Relaxed structures: amorphous SiO2/HfO2 with an oxide layer of 50% In and 50% P

Each slab has the added oxide between SiO2 below and HfO2 above. Learned potentials melted, quenched and relaxed it. DFT then relaxed only its middle, for up to 12 steps.

A slab (Hf24In4O112P4Si24), relaxed in r2SCAN:
168
Lattice="10.5 0 0 0 10.5 0 0 0 30" pbc="T T F"
O 0.666 5.363 5.3
O 9.705 2.914 5.382
O 4.953 0.424 5.741
O 2.442 7.147 5.67
O 10.183 0.298 5.809
O 7.594 1.298 5.82
O 0.193 8.203 5.907
O 2.316 9.972 5.907
Si 10.303 4.247 6.116
O 4.221 5.457 6.148
Si 0.956 6.766 6.123
Si 9.18 1.547 6.159
O 5.508 2.968 6.276
Si 6.073 1.426 6.423
O 6.653 5.391 6.414
O 4.506 8.368 6.369
Si 0.749 9.684 6.372
Si 3.874 9.891 6.444
O 9.153 5.271 6.574
Si 3.725 6.947 6.606
Si 5.353 4.503 6.793
O 0.578 3.699 7.437
Si 7.882 5.614 7.419
O 0.909 6.389 7.723
O 9.308 1.839 7.757
O 6.154 0.969 7.988
O 0.769 9.697 8.006
O 3.804 10.355 8.008
O 7.91 7.113 8.07
O 3.369 6.848 8.202
O 5.13 4.514 8.414
Si 10.492 2.656 8.533
O 7.689 4.542 8.64
O 1.204 1.643 8.91
Si 2.011 6.292 8.908
Si 4.909 0.551 8.957
Si 1.011 0.079 9.348
Si 6.317 4.676 9.486
O 2.261 4.849 9.631
O 4.365 1.924 9.652
Si 7.664 7.124 9.679
O 9.889 3.375 9.843
O 6.376 6.185 10.036
O 1.478 7.251 10.115
O 2.288 10.082 10.235
O 5.357 10.155 10.23
O 9.029 6.519 10.332
O 10.229 0.035 10.359
O 7.308 8.412 10.56
O 6.198 3.623 10.661
Si 4.931 2.674 10.982
Si 2.429 4.445 11.217
Si 10.048 3.417 11.459
O 3.723 3.57 11.539
O 1.114 3.687 11.736
Si 1.605 7.114 11.721
Si 5.356 0.027 11.832
Si 10.192 0.483 11.949
Si 9.195 6.26 11.91
Si 2.391 9.997 11.865
O 5.557 1.614 12.017
O 2.55 5.852 12.036
O 9.61 1.999 12.081
O 9.193 4.658 12.118
Si 6.838 8.147 12.116
O 1.265 0.506 12.427
O 0.117 6.902 12.418
O 2.072 8.484 12.371
O 3.87 10.252 12.407
O 5.564 7.274 12.517
O 6.495 9.671 12.602
O 8.155 7.249 12.74
O 9.345 9.918 12.779
In 9.936 8.508 14.045
In 4.988 7.157 14.45
O 2.193 3.732 14.74
O 4.177 5.293 14.781
O 1.895 6.355 14.845
O 1.087 9.43 14.909
P 2.726 5.099 15.197
O 6.244 2.011 15.445
O 7.738 4.162 15.471
O 9.674 7.28 15.582
O 0.983 1.367 15.672
O 6.618 7.192 15.818
O 4.363 8.543 15.78
P 0.87 10.39 16.074
P 7.244 2.913 16.169
In 8.199 6.006 16.387
Hf 2.003 2.815 16.652
In 0.911 6.746 16.678
O 9.966 10.128 16.658
O 6.751 10.215 16.7
O 8.351 2.034 16.772
O 2.495 4.952 16.757
O 3.669 2.073 17.07
O 10.065 5.186 17.149
O 1.932 10.121 17.124
Hf 5.729 8.507 17.152
Hf 5.497 1.257 17.333
O 6.24 3.366 17.375
Hf 8.412 0.058 17.888
O 4.581 10.149 18.094
O 0.895 2.755 18.418
O 7.398 6.109 18.356
O 1.372 7.788 18.418
O 4.407 7.684 18.528
O 7.932 8.725 18.559
Hf 2.863 9.321 18.725
O 6.913 1.118 18.935
Hf 10.048 4.343 18.926
O 8.196 3.637 19
Hf 6.317 4.491 19.15
O 4.133 4.559 19.102
O 1.544 5.156 19.257
O 9.559 0.85 19.544
O 2.141 0.316 19.793
P 2.855 4.651 19.936
O 9.714 6.005 19.989
Hf 7.986 7.383 20.078
Hf 0.904 1.696 20.206
Hf 8.034 2.109 20.319
Hf 0.925 7.136 20.327
Hf 4.712 7.181 20.427
O 6.284 5.954 20.518
O 2.531 3.307 20.628
O 2.8 8.361 20.64
O 6.385 3.236 20.729
O 9.854 8.354 20.732
O 9.898 3.146 20.773
O 6.274 8.454 20.758
O 3.032 5.817 20.918
O 1.053 2.003 22.428
O 4.556 2.001 22.423
O 8.055 2.005 22.423
O 1.062 7.254 22.41
O 4.556 7.252 22.421
O 8.055 7.254 22.414
O 1.061 4.529 22.612
O 4.559 4.528 22.613
O 8.059 4.532 22.611
O 1.06 9.783 22.607
O 4.561 9.78 22.62
O 8.057 9.782 22.614
Hf 2.81 3.413 22.907
Hf 6.309 3.415 22.902
Hf 9.808 3.417 22.907
Hf 2.808 8.665 22.899
Hf 6.309 8.666 22.904
Hf 9.809 8.669 22.893
Hf 1.058 0.748 24.008
Hf 4.56 0.751 24.009
Hf 8.059 0.753 24.007
Hf 1.062 6.005 23.996
Hf 4.56 5.999 24.003
Hf 8.06 6.004 23.999
O 2.808 2.045 24.383
O 6.307 2.046 24.378
O 9.802 2.049 24.385
O 2.811 4.855 24.428
O 6.31 4.853 24.427
O 9.811 4.86 24.426
O 2.803 7.297 24.374
O 6.312 7.294 24.376
O 9.81 7.3 24.364
O 2.805 10.103 24.427
O 6.311 10.103 24.435
O 9.811 10.105 24.424

A slab (Hf24In4O112P4Si24), relaxed in r2SCAN:
168
Lattice="10.5 0 0 0 10.5 0 0 0 30" pbc="T T F"
O 6.724 8.22 5.23
O 9.567 7.525 5.252
O 1.742 6.793 5.707
O 4.538 7.1 5.751
Si 8.147 7.855 6.02
Si 0.199 6.823 6.23
Si 5.357 8.448 6.169
O 7.968 3.675 6.4
O 10.166 5.298 6.479
Si 3.17 6.574 6.48
O 4.016 9.436 6.511
O 6.979 1.038 6.692
O 5.403 3.307 6.68
O 3.407 5.007 6.731
O 8.493 9.266 6.802
O 7.877 6.436 6.864
Si 6.842 2.643 7.028
Si 8.683 5.002 7.086
O 6.141 8.973 7.526
Si 7.304 10.127 7.513
Si 4.506 4.257 7.647
O 0.11 7.643 7.632
O 3.148 7.397 7.884
Si 3.329 9.028 7.959
O 1.824 9.548 8.209
O 6.963 2.756 8.638
O 5.345 5.358 8.56
O 3.683 3.305 8.658
O 8.854 4.557 8.659
Si 0.592 8.653 8.796
O 7.638 0.006 9.04
O 9.391 1.949 9.285
O 4.172 9.455 9.275
O 10.077 9.801 9.279
Si 8.346 3.191 9.386
Si 9.035 0.419 9.741
O 0.608 7.651 10.124
Si 3.401 3.451 10.239
Si 5.203 5.813 10.165
O 4.747 7.319 10.506
O 1.815 3.114 10.604
O 3.989 4.882 10.704
O 8.563 8.121 10.734
Si 4.773 8.93 10.694
O 8.078 3.457 10.941
O 6.617 5.599 10.928
O 6.276 9.419 10.944
O 9.327 5.709 11.043
Si 9.848 7.225 11.075
O 8.644 0.172 11.301
O 3.902 2.362 11.387
Si 7.967 4.952 11.546
Si 7.763 9.301 11.517
Si 2.341 2.271 11.938
O 3.963 9.56 11.954
O 1.942 0.74 12.233
O 10.278 7.398 12.675
O 1.858 8.572 12.751
Si 2.737 9.969 12.936
O 1.893 6.067 13.004
O 7.762 8.822 13.025
O 7.981 4.867 13.148
O 1.971 3.261 13.18
P 1.14 7.398 13.41
Si 1.521 4.654 13.826
O 10.466 4.817 14.077
O 4.719 4.948 14.303
Si 8.888 4.623 14.464
Si 7.25 9.041 14.523
O 2.901 10.242 14.489
O 7.004 0.192 14.627
O 5.841 8.276 14.729
O 8.903 2.972 14.752
O 1.008 7.486 14.898
O 2.328 4.75 15.256
O 0.242 1.312 15.43
P 3.848 5.133 15.451
O 8.372 8.614 15.559
O 8.391 5.476 15.696
P 9.64 2.229 15.913
Si 7.003 0.805 16.1
O 5.958 2.145 16.174
O 3.768 6.484 16.192
In 1.797 0.107 16.266
O 8.466 1.393 16.527
In 4.988 8.389 16.492
O 4.234 4.061 16.659
In 9.11 7.166 16.698
O 3.528 1.626 16.753
P 4.675 2.535 16.948
O 10.188 3.242 16.89
In 1.758 7.369 17.038
O 0.372 9.136 17.05
O 3.161 9.115 17.096
O 6.531 10.138 17.096
O 0.155 6.095 17.544
O 5.114 2.831 18.425
O 5.236 8.211 18.598
O 8.622 8.263 18.597
O 1.673 0.493 18.692
Hf 10.227 4.284 18.706
O 2.448 6.103 18.671
O 8.492 3.103 18.807
O 1.663 3.464 18.816
O 8.436 5.601 18.788
O 5.247 5.431 18.906
O 8.65 0.282 18.954
Hf 10.374 9.551 19.046
O 5.105 0.212 19.059
Hf 3.413 4.423 19.139
O 1.658 8.465 19.11
Hf 6.936 9.604 19.118
Hf 3.399 9.55 19.218
Hf 6.93 4.322 19.251
Hf 1.608 1.819 20.271
Hf 5.199 6.937 20.329
Hf 8.683 6.953 20.313
Hf 5.103 1.622 20.442
Hf 8.663 1.719 20.354
O 10.356 2.876 20.394
Hf 1.661 6.943 20.396
O 3.477 2.855 20.486
O 6.915 8.075 20.525
O 6.755 2.833 20.581
O 10.498 5.583 20.567
O 3.563 8.097 20.628
O 10.295 8.132 20.571
O 3.298 0.347 20.836
O 6.915 0.306 20.829
O 10.482 0.374 20.765
O 3.404 5.525 20.859
O 6.944 5.545 20.858
O 1.66 1.458 22.485
O 5.172 1.459 22.482
O 8.665 1.465 22.482
O 1.668 6.707 22.477
O 5.163 6.71 22.479
O 8.664 6.712 22.477
O 1.666 4.178 22.673
O 5.165 4.18 22.669
O 8.665 4.185 22.677
O 1.663 9.43 22.674
O 5.164 9.432 22.678
O 8.664 9.435 22.673
Hf 3.414 0.044 22.965
Hf 10.414 0.05 22.966
Hf 6.914 0.05 22.967
Hf 3.415 5.296 22.96
Hf 6.914 5.298 22.959
Hf 10.416 5.296 22.96
Hf 1.664 2.711 24.068
Hf 5.165 2.712 24.064
Hf 8.664 2.712 24.068
Hf 1.663 7.958 24.063
Hf 5.163 7.959 24.066
Hf 8.663 7.962 24.061
O 3.417 1.415 24.434
O 6.918 1.417 24.442
O 10.412 1.417 24.443
O 3.414 6.663 24.435
O 6.913 6.666 24.434
O 10.416 6.666 24.431
O 3.415 3.857 24.49
O 6.912 3.86 24.489
O 10.415 3.859 24.491
O 3.411 9.106 24.493
O 6.914 9.108 24.492
O 10.412 9.107 24.49

A slab (Hf24In4O112P4Si24), relaxed in r2SCAN:
168
Lattice="10.5 0 0 0 10.5 0 0 0 30" pbc="T T F"
O 8.241 4.316 5.367
O 5.349 4.508 5.499
O 0.232 5.026 5.486
O 10.277 2.437 5.888
O 2.716 5.594 5.9
O 0.695 7.567 5.956
Si 9.689 3.949 6.072
O 0.072 10.287 6.135
Si 6.854 4.629 6.181
O 8.18 1.117 6.329
Si 1.188 6.043 6.304
O 2.595 9.152 6.315
Si 3.985 4.705 6.425
O 5.634 1.477 6.548
Si 0.996 9.025 6.623
Si 9.772 1.103 6.687
O 3.477 3.138 6.663
O 6.851 6.189 6.691
O 5.046 8.304 7.128
Si 7.044 1.832 7.243
O 6.988 3.467 7.333
Si 4.295 1.884 7.361
Si 3.743 9.258 7.465
Si 5.669 6.847 7.631
O 3.729 0.395 7.678
O 9.613 4.097 7.7
O 4.532 5.652 7.675
O 0.929 5.877 7.915
O 0.747 9.041 8.234
O 9.845 1.242 8.338
O 7.288 1.22 8.739
O 4.702 2.615 8.745
Si 10.188 5.199 8.738
O 3.22 8.6 8.858
O 8.946 6.193 9.022
O 6.398 7.083 9.056
Si 8.706 1.229 9.527
Si 1.75 8.755 9.464
O 2.55 3.929 9.883
Si 7.567 6.284 9.922
Si 3.955 3.136 10.046
O 0.121 4.52 10.144
O 7.344 4.719 10.343
O 8.766 2.516 10.495
O 1.48 7.515 10.523
O 8.749 10.443 10.49
O 1.486 9.888 10.628
O 3.711 1.714 10.85
Si 1.387 4.09 11.036
O 4.783 4.171 10.984
O 7.536 7.092 11.308
Si 7.962 3.61 11.368
Si 1.026 8.643 11.651
O 9.917 8.497 11.757
O 1.512 2.661 11.857
Si 9.008 9.844 11.969
Si 2.916 1.92 12.225
O 6.661 2.889 12.164
O 1.483 5.129 12.279
Si 5.309 3.736 12.446
O 8.797 4.205 12.597
O 7.669 9.286 12.693
Si 7.399 7.67 12.817
O 9.895 0.312 12.914
O 4.022 2.916 13.074
O 1.597 8.874 13.111
O 3.547 6.276 13.2
O 2.733 0.884 13.425
O 5.9 7.481 13.445
O 5.737 4.907 13.506
Si 2.172 5.543 13.675
O 8.424 6.916 13.799
Si 4.941 6.325 14.038
Hf 0.894 10.484 14.148
In 7.847 4.02 14.376
O 1.282 6.466 14.679
O 2.564 4.423 14.816
In 10.043 7.565 14.791
O 0.942 2.077 14.866
In 3.002 2.374 15.046
O 9.032 2.532 15.198
O 6.337 2.729 15.17
O 0.124 9.353 15.431
O 4.617 6.334 15.608
P 10.331 2.433 15.937
O 7.836 5.226 16.026
O 2.738 0.094 16.12
In 2.69 5.972 16.446
P 5.739 2.598 16.545
O 4.23 2.965 16.501
O 0.207 3.74 16.649
O 9.371 7.128 16.695
O 2.678 8.094 16.7
O 10.379 1.195 16.822
O 5.85 1.165 17.125
P 8.229 6.232 17.066
P 2.668 9.512 17.167
O 6.975 7.041 17.497
O 6.335 3.562 17.596
O 1.532 5.641 18.204
O 3.945 9.525 18.221
O 1.587 9.782 18.253
O 8.77 5.458 18.371
O 4.049 5.894 18.44
O 1.476 2.478 18.627
Hf 5.324 7.574 18.625
O 9.255 9.797 18.629
Hf 0.255 4.126 18.717
Hf 0.077 0.761 18.802
O 9.392 2.504 18.773
Hf 5.289 0.575 18.994
O 4.367 2.452 19.106
Hf 5.286 4.341 19.171
O 6.312 9.197 19.27
O 6.195 6.271 19.806
O 6.917 0.998 19.99
Hf 2.562 6.027 20.079
Hf 8.133 9.586 20.134
Hf 2.665 2.452 20.232
Hf 8.184 2.503 20.299
O 6.859 3.997 20.326
Hf 8.079 5.87 20.286
O 1.518 7.7 20.346
Hf 2.558 9.366 20.253
O 1.521 0.652 20.396
O 1.52 4.268 20.379
O 4.073 7.781 20.423
O 8.834 7.702 20.628
O 4.066 0.493 20.655
O 9.36 0.746 20.74
O 3.996 4.349 20.719
O 9.401 4.306 20.667
O 2.88 2.471 22.353
O 8.13 2.465 22.353
O 2.879 5.966 22.352
O 8.129 5.969 22.352
O 2.878 9.465 22.351
O 8.128 9.467 22.354
O 0.16 2.466 22.549
O 0.158 5.962 22.549
O 5.408 5.968 22.548
O 0.156 9.465 22.549
O 5.409 9.467 22.549
O 5.408 2.466 22.55
Hf 4.296 0.716 22.833
Hf 9.545 0.716 22.835
Hf 4.294 4.217 22.836
Hf 9.544 4.214 22.836
Hf 4.294 7.718 22.835
Hf 9.543 7.713 22.835
Hf 1.632 2.466 23.939
Hf 6.882 2.466 23.939
Hf 1.632 5.963 23.939
Hf 6.88 5.967 23.938
Hf 1.631 9.464 23.936
Hf 6.882 9.466 23.94
O 2.928 0.718 24.304
O 8.179 0.719 24.311
O 2.928 4.219 24.311
O 8.176 4.217 24.308
O 2.929 7.716 24.309
O 8.18 7.716 24.311
O 0.487 0.716 24.362
O 5.736 0.716 24.364
O 0.485 4.214 24.365
O 5.735 4.218 24.363
O 0.487 7.714 24.359
O 5.737 7.719 24.362

A slab (Hf24In4O112P4Si24), relaxed in r2SCAN:
168
Lattice="10.5 0 0 0 10.5 0 0 0 30" pbc="T T F"
O 6.974 1.133 5.316
O 1.548 0.157 5.541
O 4.211 0.313 5.497
O 9.504 0.503 5.506
O 8.792 3.213 5.506
Si 8.408 1.641 5.905
O 10.424 8.464 6.034
Si 5.689 0.572 6.167
Si 2.854 0.858 6.213
O 9.564 5.928 6.154
Si 0.152 10.073 6.2
O 3.076 2.492 6.288
O 7.142 5.053 6.433
Si 8.686 4.574 6.451
O 6.045 9.573 6.661
Si 9.586 7.378 6.931
O 4.683 4.481 7.05
O 8.088 7.968 7.031
O 5.433 1.809 7.204
Si 4.251 2.934 7.349
O 8.391 1.663 7.54
Si 5.97 5.375 7.497
O 5.741 6.997 7.576
Si 6.633 8.383 7.574
O 2.651 0.529 7.823
O 0.215 10.229 7.835
O 0.504 2.255 7.878
O 9.149 4.119 7.945
Si 9.465 2.589 8.342
Si 1.196 0.878 8.457
O 10.138 7.206 8.465
O 3.826 2.789 8.889
O 6.43 4.784 8.933
O 6.766 9.087 9.016
O 9.317 2.336 9.925
O 1.942 4.112 9.972
O 1.056 1.016 10.093
Si 10.161 6.938 10.076
Si 3.398 3.547 10.219
Si 6.008 4.39 10.45
O 10.255 5.343 10.385
Si 6.332 9.585 10.443
O 5.231 0.289 10.513
O 4.424 4.75 10.564
O 6.133 2.784 10.783
O 0.91 7.669 10.822
Si 10.445 1.857 10.996
O 8.862 7.389 10.958
O 5.804 8.245 11.146
O 7.659 10.184 11.144
Si 0.947 4.593 11.159
Si 5.066 1.679 11.344
O 3.592 2.366 11.328
O 6.8 5.185 11.602
O 3.325 7.835 11.555
O 0.479 3.168 11.796
O 9.729 0.955 12.131
O 1.789 5.588 12.114
Si 1.894 7.243 12.079
Si 4.721 7.97 12.309
Si 8.6 10.365 12.419
Si 8.92 7.461 12.605
O 5.272 1.331 12.924
O 9.284 9.025 12.947
Si 6.468 5.906 13.016
O 4.995 6.56 13.065
O 7.438 7.17 13.188
O 5.026 9.221 13.339
O 9.927 6.572 13.447
O 1.818 7.88 13.533
O 7.497 0.265 13.619
Si 5.804 0.056 13.745
O 6.649 4.814 14.187
In 0.417 7.625 14.964
O 1.878 1.241 15.088
O 5.76 0.269 15.331
O 9.878 1.113 15.365
O 7.491 2.847 15.375
P 6.51 4.02 15.523
O 5.094 3.494 15.586
Hf 7.925 0.915 15.706
O 0.808 9.55 15.715
P 0.742 0.548 15.869
In 3.398 2.373 15.855
O 8.312 9.396 15.872
O 2.358 4.111 16.012
O 1.117 6.209 16.443
O 6.913 4.921 16.665
P 2.37 5.371 16.843
O 9.637 7.494 16.8
O 3.637 6.194 16.855
P 8.564 8.578 17.14
O 3.954 1.118 17.349
In 5.338 10.067 17.278
O 0.793 0.93 17.36
O 7.061 0.822 17.5
O 7.243 7.837 17.451
O 1.981 5.112 18.344
O 9.019 9.474 18.286
O 9.24 4.825 18.37
Hf 7.484 5.966 18.404
Hf 0.184 6.339 18.508
O 4.944 8.642 18.629
In 3.783 6.864 18.935
O 2.05 2.751 19.025
O 1.787 7.71 18.966
O 5.555 2.937 19.053
O 5.599 5.849 19.052
O 9.086 2.192 19.16
Hf 0.512 1.37 19.316
Hf 3.789 1.71 19.301
O 9.009 7.15 19.291
Hf 7.139 1.494 19.47
O 2.428 0.294 19.778
O 5.277 0.462 19.804
O 7.488 5.066 20.293
O 0.33 5.218 20.33
O 0.058 10.243 20.323
Hf 9.16 3.941 20.35
Hf 8.998 8.851 20.412
O 7.518 10.303 20.423
Hf 2.042 4.155 20.52
Hf 5.534 4.332 20.501
O 3.653 5.332 20.51
Hf 1.828 9.023 20.52
Hf 5.658 9.128 20.548
O 3.783 8.217 20.946
O 0.359 2.691 20.98
O 7.28 2.739 21.035
O 3.783 2.822 21.024
O 7.171 7.9 20.992
O 0.233 7.904 21.086
O 2.011 3.928 22.644
O 5.522 3.926 22.646
O 9.019 3.928 22.647
O 2.015 9.176 22.639
O 5.523 9.176 22.64
O 9.018 9.177 22.64
O 2.013 1.399 22.838
O 5.519 1.399 22.836
O 9.016 1.4 22.841
O 2.017 6.648 22.839
O 5.515 6.647 22.835
O 9.014 6.647 22.839
Hf 0.265 2.515 23.13
Hf 3.766 2.513 23.123
Hf 7.267 2.517 23.128
Hf 0.265 7.762 23.121
Hf 3.767 7.763 23.124
Hf 7.266 7.764 23.122
Hf 2.014 5.177 24.23
Hf 5.516 5.179 24.23
Hf 9.015 5.177 24.232
Hf 2.015 10.424 24.225
Hf 5.518 10.428 24.226
Hf 9.015 10.425 24.227
O 3.766 1.072 24.648
O 0.268 3.881 24.606
O 3.763 3.882 24.594
O 7.271 3.882 24.605
O 0.268 9.128 24.596
O 3.767 9.131 24.594
O 7.269 9.131 24.597
O 0.265 1.07 24.656
O 7.265 1.074 24.655
O 0.264 6.324 24.653
O 3.767 6.324 24.656
O 7.262 6.326 24.653

A slab (Hf24In4O112P4Si24), relaxed in r2SCAN:
168
Lattice="10.5 0 0 0 10.5 0 0 0 30" pbc="T T F"
O 3.003 5.303 5.326
O 2.218 7.992 5.36
O 0.328 6.162 5.559
O 0.389 10.054 5.596
O 3.007 0.001 5.889
O 3.948 2.685 5.88
Si 1.937 6.441 5.864
O 8.006 0.011 6.017
O 5.602 4.932 6.106
O 9.13 8.247 6.085
Si 1.809 9.397 6.122
Si 4.059 4.326 6.172
O 8.254 5.712 6.324
Si 9.542 6.713 6.437
Si 9.46 9.825 6.38
Si 3.913 1.186 6.599
O 5.473 0.71 6.755
Si 6.841 5.403 7.104
Si 6.946 0.243 7.261
O 2.064 6.485 7.489
O 3.537 4.511 7.653
O 1.465 8.93 7.684
O 6.519 6.773 7.927
O 9.767 10.467 7.87
O 3.166 1.264 8.044
O 10.076 6.903 7.964
O 6.835 9.361 8.131
O 7.665 1.368 8.212
O 7.048 4.171 8.159
Si 1.074 7.456 8.325
Si 9.141 1.09 8.886
Si 6.793 7.977 8.986
O 10.055 2.446 9.122
Si 3.46 4.187 9.207
Si 2.91 0.54 9.474
O 2.069 3.413 9.471
O 4.845 3.387 9.502
Si 6.391 3.856 9.584
O 3.647 9.593 9.55
O 1.352 0.351 9.927
O 1.169 7.218 9.912
O 8.107 7.705 9.915
O 3.507 5.556 10.084
O 5.632 8.107 10.11
Si 0.618 3.183 10.17
O 8.807 0.338 10.262
O 7.216 2.762 10.447
O 6.445 5.251 10.407
O 0.132 4.707 10.572
O 3.562 1.431 10.667
Si 4.457 8.957 10.802
Si 0.602 6.19 11.072
O 0.837 2.247 11.492
Si 8.364 7.641 11.528
Si 1.093 0.607 11.557
Si 3.488 6.204 11.562
O 3.629 7.831 11.661
Si 8.751 0.123 11.849
O 9.859 6.995 11.757
O 4.916 10.103 11.861
Si 6.999 2.578 12.05
Si 6.38 5.435 12.012
Si 4.23 1.091 12.11
O 1.923 6.052 12.069
O 8.174 9.136 12.149
O 2.196 10.097 12.226
O 10.277 0.074 12.329
O 5.479 2.144 12.346
O 7.273 6.738 12.342
O 4.78 5.608 12.389
O 7.979 1.386 12.539
O 7.055 4.096 12.665
O 3.295 1.589 13.318
In 2.006 8.686 13.7
O 0.764 4.813 14.415
O 5.389 0.534 14.634
In 4.383 2.754 14.57
O 3.335 4.555 14.723
O 2.333 6.825 14.899
O 0.466 9.194 14.901
O 3.708 9.051 15.005
P 2.003 5.235 15.064
O 6.341 3.255 15.163
P 4.965 9.843 15.387
O 6.082 8.864 15.738
O 7.05 5.591 15.944
O 3.42 2.186 16.388
P 6.718 4.114 16.354
O 1.886 5.18 16.683
Hf 0.154 9.482 16.745
O 1.895 0.231 16.878
Hf 6.677 7.314 16.914
In 2.951 7.514 16.854
O 4.474 10.408 16.875
P 3.199 0.913 17.108
O 7.921 3.617 17.171
O 4.854 6.76 17.164
O 8.703 8.861 17.191
O 5.47 4.09 17.281
O 1.058 8.006 17.477
O 9.933 0.44 18.512
O 3.5 1.053 18.636
Hf 1.338 4.989 18.607
O 6.456 8.605 18.619
O 6.832 6.019 18.686
O 10.09 6.081 18.669
O 3.397 8.791 18.657
O 6.611 0.696 18.777
O 3.015 6.255 18.794
Hf 8.217 9.92 18.828
In 8.568 4.694 18.878
Hf 4.686 5.009 18.858
O 0.177 3.394 19.013
O 2.933 3.802 19.23
Hf 4.922 9.891 19.171
Hf 10.129 1.783 20.045
O 5.235 3.309 20.019
O 8.348 3.076 20.109
O 8.525 8.459 20.164
Hf 6.713 2.009 20.315
Hf 3.304 2.196 20.314
Hf 6.705 7.287 20.31
Hf 10.236 7.289 20.318
Hf 3.014 7.615 20.303
O 1.27 8.522 20.457
O 4.99 6.007 20.644
O 8.415 0.634 20.723
O 1.497 1.288 20.66
O 1.354 5.911 20.687
O 4.954 8.577 20.684
O 4.857 0.794 20.765
O 8.394 5.991 20.789
O 3.174 1.906 22.4
O 6.671 1.907 22.396
O 10.172 1.909 22.397
O 3.174 7.154 22.384
O 6.678 7.158 22.383
O 10.181 7.155 22.381
O 3.177 4.625 22.583
O 6.676 4.628 22.576
O 10.176 4.627 22.581
O 3.175 9.879 22.588
O 6.674 9.881 22.591
O 10.177 9.881 22.585
Hf 1.426 0.495 22.879
Hf 4.925 0.496 22.884
Hf 8.426 0.496 22.88
Hf 1.427 5.742 22.863
Hf 4.926 5.744 22.862
Hf 8.426 5.745 22.861
Hf 3.176 3.16 23.982
Hf 6.675 3.163 23.977
Hf 10.174 3.161 23.979
Hf 3.175 8.403 23.971
Hf 6.676 8.405 23.973
Hf 10.178 8.404 23.969
O 1.425 7.106 24.339
O 4.929 7.111 24.335
O 8.428 7.112 24.335
O 1.421 1.861 24.354
O 4.927 1.865 24.357
O 8.423 1.867 24.353
O 1.426 4.304 24.397
O 4.927 4.309 24.397
O 8.423 4.31 24.395
O 1.426 9.548 24.401
O 4.922 9.552 24.406
O 8.429 9.553 24.401
